Relaxed point defects in WFe5Sr9O21 (C2/m)

Each is one defect in a periodic cell, named by the atoms that it adds and removes. Nearby atoms may have rearranged, and its site needn't be the most stable one. Unless it was free, the lattice is the bulk crystal's, which may come from another functional.

One O vacancy (Fe20O83Sr36W4, net moment 50 μB), relaxed in r2SCAN+U:
143
Lattice="8.2692 -2.7527 -0.0066 0 -11.011 0 0.0161 16.5165 -20.3381" pbc="T T T"
Sr 2.649 5.505 -20.263
O 5.457 5.505 -20.262
Sr 2.65 11.011 -20.262
O 5.455 11.011 -20.257
Sr 0.017 13.763 -20.334
O 1.397 4.123 -18.384
O 6.845 4.161 -18.371
W 5.497 5.505 -18.362
O 6.845 6.85 -18.371
O 1.397 6.886 -18.386
O 1.397 9.631 -18.386
O 6.845 9.667 -18.372
W 5.5 11.011 -18.356
O 1.397 12.394 -18.385
O 6.845 12.355 -18.372
O 4.172 4.153 -18.33
Fe 0.074 5.502 -18.325
O 4.173 6.857 -18.336
O 4.174 9.66 -18.327
Fe 0.073 11.014 -18.325
O 4.173 12.362 -18.322
Fe 2.715 8.258 -18.221
Fe 2.713 13.764 -18.213
Sr 0.079 8.258 -16.552
Sr 0.082 2.753 -16.518
Sr 5.546 2.759 -16.479
Sr 2.654 5.513 -16.489
Sr 5.545 8.252 -16.479
Sr 2.653 11.004 -16.489
O 5.516 5.507 -16.399
O 5.53 11.01 -16.391
O 8.253 2.743 -16.343
O 2.777 2.754 -16.26
O 2.787 8.256 -16.269
O 8.252 8.268 -16.343
O 8.255 5.505 -14.156
O 8.26 0.001 -14.079
O 5.584 2.807 -14.061
O 5.571 8.206 -14.055
O 2.706 -0.051 -14.047
O 2.718 5.554 -14.041
Sr 5.528 -0.003 -13.804
Sr 8.263 2.749 -13.833
Sr 2.76 2.756 -13.804
Sr 5.514 5.507 -13.806
Sr 2.771 8.256 -13.808
Sr 8.27 8.263 -13.833
Fe 8.274 5.506 -12.245
Fe 5.532 -2.759 -12.106
O 4.132 -1.369 -12.104
O 6.898 -1.377 -12.095
Fe 2.758 -0.004 -12.11
Fe 8.276 0 -12.133
O 1.386 1.367 -12.088
O 4.148 1.376 -12.128
O 6.891 1.384 -12.091
Fe 5.524 2.757 -12.107
O 1.379 4.133 -12.091
O 4.161 4.125 -12.102
Fe 2.749 5.511 -12.107
O 4.145 6.879 -12.081
O 1.325 -1.429 -11.962
O 6.95 4.182 -11.964
O 6.949 6.822 -11.97
O 1.326 6.941 -11.968
Sr 2.861 -2.739 -10.175
O 5.506 -2.725 -10.167
O 2.803 0.028 -10.179
Sr 5.512 0.011 -10.172
Sr 0.01 0.106 -10.169
Sr 8.276 2.646 -10.175
Sr 2.773 2.742 -10.173
O 5.483 2.725 -10.166
O 0.008 2.753 -10.169
O 2.78 5.478 -10.178
Sr 5.424 5.491 -10.17
O 6.959 -4.188 -8.377
O 1.336 -4.07 -8.375
O 1.335 -1.429 -8.381
O 6.96 4.182 -8.383
O 4.14 -4.126 -8.264
O 6.907 -1.38 -8.253
O 1.394 1.369 -8.254
O 6.899 1.385 -8.256
O 1.387 4.13 -8.25
Fe 5.536 -2.758 -8.238
O 4.124 -1.372 -8.242
Fe 2.762 -0.005 -8.238
O 4.137 1.377 -8.217
Fe 0.009 2.753 -8.211
Fe 5.527 2.757 -8.235
O 4.153 4.122 -8.24
Fe 2.754 5.511 -8.239
Fe 0.011 -2.753 -8.099
Sr 0.015 -5.51 -6.512
Sr 5.515 -5.503 -6.537
Sr 2.771 -2.754 -6.539
Sr 0.022 0.004 -6.512
Sr 5.525 -0.004 -6.541
Sr 2.758 2.756 -6.54
O 2.714 -5.454 -6.29
O 5.567 -2.801 -6.304
O 2.701 -0.055 -6.283
O 0.025 2.752 -6.265
O 5.58 2.804 -6.298
O 0.031 -2.753 -6.189
O 5.498 -5.504 -4.076
O 5.508 -0.001 -4.085
O 2.756 -8.257 -3.953
O 0.033 -5.515 -4.002
O 0.032 0.009 -4.002
Sr 5.633 -8.251 -3.856
Sr 2.741 -5.499 -3.866
O 2.77 -2.754 -3.946
Sr 5.632 -2.76 -3.856
Sr 2.739 -0.006 -3.866
Sr 8.206 -5.506 -3.793
Sr 8.204 0 -3.827
Fe 5.573 -11.011 -2.132
Fe 5.57 -5.506 -2.124
O 1.44 -9.602 -1.972
O 4.112 -9.609 -2.023
O 6.888 -9.641 -1.96
W 2.785 -8.259 -1.988
Fe 8.212 -8.261 -2.019
O 1.44 -6.914 -1.973
O 4.111 -6.908 -2.018
O 6.888 -6.878 -1.959
O 1.441 -4.097 -1.974
O 4.112 -4.105 -2.009
O 6.888 -4.133 -1.959
W 2.789 -2.752 -1.983
Fe 8.212 -2.75 -2.019
O 1.441 -1.408 -1.974
O 4.113 -1.401 -2.015
O 6.889 -1.37 -1.96
O 2.831 -8.259 -0.087
Sr 5.635 -8.258 -0.083
O 2.828 -2.752 -0.083
Sr 5.637 -2.753 -0.082
Sr 8.268 -11.011 -0.011
O 0 -5.505 0
O 0 0 0
